Relaxed crystal structures

(H3O)F (Pnma), relaxed in r2SCAN+rVV10:
{"group": "Pnma", "cell": {"a": 5.82, "b": 4.163, "c": 5.984}, "sites": [["O", "4c", 0.0694, 0.25, 0.1671], ["H", "4c", 0.1918, 0.25, 0.0432], ["H", "8d", 0.0936, 0.0479, 0.2622], ["F", "4c", 0.3669, 0.25, 0.8768]]}

KSiH3 (Pnma), relaxed in r2SCAN+rVV10:
{"group": "Pnma", "cell": {"a": 8.713, "b": 5.27, "c": 6.666}, "sites": [["Si", "4c", 0.0324, 0.25, 0.6567], ["H", "4c", 0.1971, 0.25, 0.5741], ["H", "8d", 0.0671, 0.0384, 0.8113], ["K", "4c", 0.1953, 0.25, 0.1583]]}

CH3I (Pnma), relaxed in r2SCAN+rVV10:
{"group": "Pnma", "cell": {"a": 4.358, "b": 6.925, "c": 10.111}, "sites": [["C", "4c", 0.1777, 0.25, 0.9062], ["H", "4c", 0.3628, 0.25, 0.8343], ["H", "8d", 1.0395, 0.1198, 0.8993], ["I", "4c", 0.3915, 0.25, 0.0978]]}

ScO(NH2) (Pmmn), relaxed in r2SCAN+rVV10:
{"group": "Pmmn", "origin": 2, "cell": {"a": 3.332, "b": 4.007, "c": 7.328}, "sites": [["Sc", "2a", 0.25, 0.25, 0.1284], ["O", "2b", 0.25, 0.75, 0.0622], ["N", "2b", 0.25, 0.75, 0.6697], ["H", "4e", 0.25, 0.5489, 0.5847]]}

Ba2H2O (Pnma), relaxed in r2SCAN+rVV10:
{"group": "Pnma", "cell": {"a": 7.422, "b": 6.156, "c": 9.097}, "sites": [["Ba", "4c", 0.1008, 0.25, 0.1455], ["Ba", "4c", 0.0566, 0.25, 0.6088], ["O", "4c", 0.4321, 0.25, 0.1222], ["H", "8d", 0.7919, 0.9877, 0.1104]]}

La2CH2 (Pnma), relaxed in r2SCAN+rVV10:
{"group": "Pnma", "cell": {"a": 5.086, "b": 5.749, "c": 11.67}, "sites": [["La", "4c", 0.0849, 0.25, 0.1642], ["La", "4c", 0.4194, 0.25, 0.8916], ["C", "4c", 0.6235, 0.25, 0.0872], ["H", "8d", 0.3398, -0.0519, 0.2466]]}

La(NH2)Te (Pnma), relaxed in r2SCAN+rVV10:
{"group": "Pnma", "cell": {"a": 7.598, "b": 4.772, "c": 10.444}, "sites": [["La", "4c", 0.1769, 0.25, 0.1733], ["Te", "4c", 0.122, 0.25, 0.8565], ["N", "4c", 0.9941, 0.25, 0.3738], ["H", "8d", 0.0437, 0.0794, 0.4206]]}

BaAlPH2 (Pnma), relaxed in r2SCAN+rVV10:
{"group": "Pnma", "cell": {"a": 6.279, "b": 5.896, "c": 12.226}, "sites": [["Ba", "4c", 0.2389, 0.25, 0.5592], ["Al", "4c", 0.0382, 0.25, 0.184], ["P", "4c", 0.9029, 0.25, 0.3595], ["H", "8d", 0.4388, 0.0361, 0.3912]]}

Y(NH2)Te (Pnma), relaxed in r2SCAN+rVV10:
{"group": "Pnma", "cell": {"a": 7.194, "b": 4.55, "c": 10.284}, "sites": [["Y", "4c", 0.1709, 0.25, 0.1797], ["Te", "4c", 0.1231, 0.25, 0.8659], ["N", "4c", 0.9854, 0.25, 0.369], ["H", "8d", 0.0335, 0.0723, 0.4191]]}

Ba(NH2)I (Pnma), relaxed in r2SCAN+rVV10:
{"group": "Pnma", "cell": {"a": 8.034, "b": 5.471, "c": 10.154}, "sites": [["Ba", "4c", 0.23, 0.25, 0.1638], ["I", "4c", 0.0654, 0.25, 0.8387], ["N", "4c", 0.0587, 0.25, 0.3879], ["H", "8d", 0.0864, 0.1019, 0.445]]}
